Relaxed structures: Ag(001) on MgGa2O4(001) (spinel structure)

The metal film is strained to fit the substrate, and the learned potential PET-MAD placed it. DFT then relaxed the substrate's upper half and the film's two nearest planes, with the rest of the film rigid.

The substrate's slab alone (16 Ga, 8 Mg and 32 O atoms), relaxed in r2SCAN+rVV10:
56
Lattice="5.8832 5.8832 0 -5.8832 5.8832 0 0 0 26.0839" pbc="T T F"
O 0.004 2.979 5.5
O 0.004 5.614 5.52
O -0.006 9.092 5.522
O -0.005 11.727 5.5
O -2.819 3.093 5.712
O 2.822 3.096 5.731
O -3.066 5.73 5.709
O 3.06 5.731 5.735
Mg -1.439 1.466 5.757
Mg 1.44 1.476 5.753
Ga -1.409 4.402 5.764
Ga 1.422 4.412 5.784
Ga -1.426 10.294 5.784
Ga 1.407 10.305 5.764
Mg -0.001 7.354 6.497
O -4.273 4.397 7.688
O -1.611 4.428 7.688
O 1.621 4.428 7.715
O 4.261 4.395 7.716
Ga -2.906 5.873 7.773
Ga 2.908 5.879 7.814
O -4.199 7.348 7.779
O -1.558 7.348 7.798
O 1.556 7.36 7.799
O 4.197 7.361 7.781
Ga -2.91 8.829 7.816
Ga 2.905 8.835 7.774
Mg 0 4.412 8.787
Mg 0 10.296 8.787
Ga -1.467 1.504 9.755
O -2.935 5.97 9.774
O 2.935 6.099 9.793
Ga -4.416 7.321 9.757
Ga -1.461 7.318 9.798
Ga 1.46 7.39 9.798
O -2.936 8.61 9.794
O 2.935 8.739 9.774
O 0.015 0.151 9.859
O -0.016 2.79 9.859
O -0.016 6.023 9.886
O 0.015 8.685 9.886
Mg -2.942 4.413 11.073
O -1.318 1.354 11.843
O 1.317 1.589 11.843
Ga -0.002 2.989 11.79
Mg 2.936 2.972 11.819
Ga 0.009 5.821 11.811
Mg 2.946 5.853 11.819
Ga -0.009 8.887 11.81
Ga 0.001 11.72 11.79
O 1.319 7.23 11.864
O -1.319 7.479 11.863
O -1.205 4.409 12.051
O 1.431 4.408 12.072
O -1.433 10.301 12.072
O 1.203 10.301 12.051

The strained film alone (32 Ag atoms), relaxed in r2SCAN+rVV10:
32
Lattice="5.8832 5.8832 0 -5.8832 5.8832 0 0 0 26.0839" pbc="T T F"
Ag -0.837 1.341 14.509
Ag -3.779 4.283 14.509
Ag -0.837 4.283 14.509
Ag 2.104 4.283 14.509
Ag -3.779 7.224 14.509
Ag -0.837 7.224 14.509
Ag 2.104 7.224 14.509
Ag -0.837 10.166 14.509
Ag -2.307 2.813 16.436
Ag 0.635 2.813 16.436
Ag -5.249 5.755 16.436
Ag -2.307 5.755 16.436
Ag 0.635 5.755 16.436
Ag 3.576 5.755 16.436
Ag -2.307 8.696 16.436
Ag 0.635 8.696 16.436
Ag -0.832 1.345 18.392
Ag -3.774 4.287 18.392
Ag -0.832 4.287 18.392
Ag 2.109 4.287 18.392
Ag -3.774 7.229 18.392
Ag -0.832 7.229 18.392
Ag 2.109 7.229 18.392
Ag -0.832 10.17 18.392
Ag -2.303 2.816 20.43
Ag 0.639 2.816 20.43
Ag -5.245 5.758 20.43
Ag -2.303 5.758 20.43
Ag 0.639 5.758 20.43
Ag 3.58 5.758 20.43
Ag -2.303 8.699 20.43
Ag 0.639 8.699 20.43
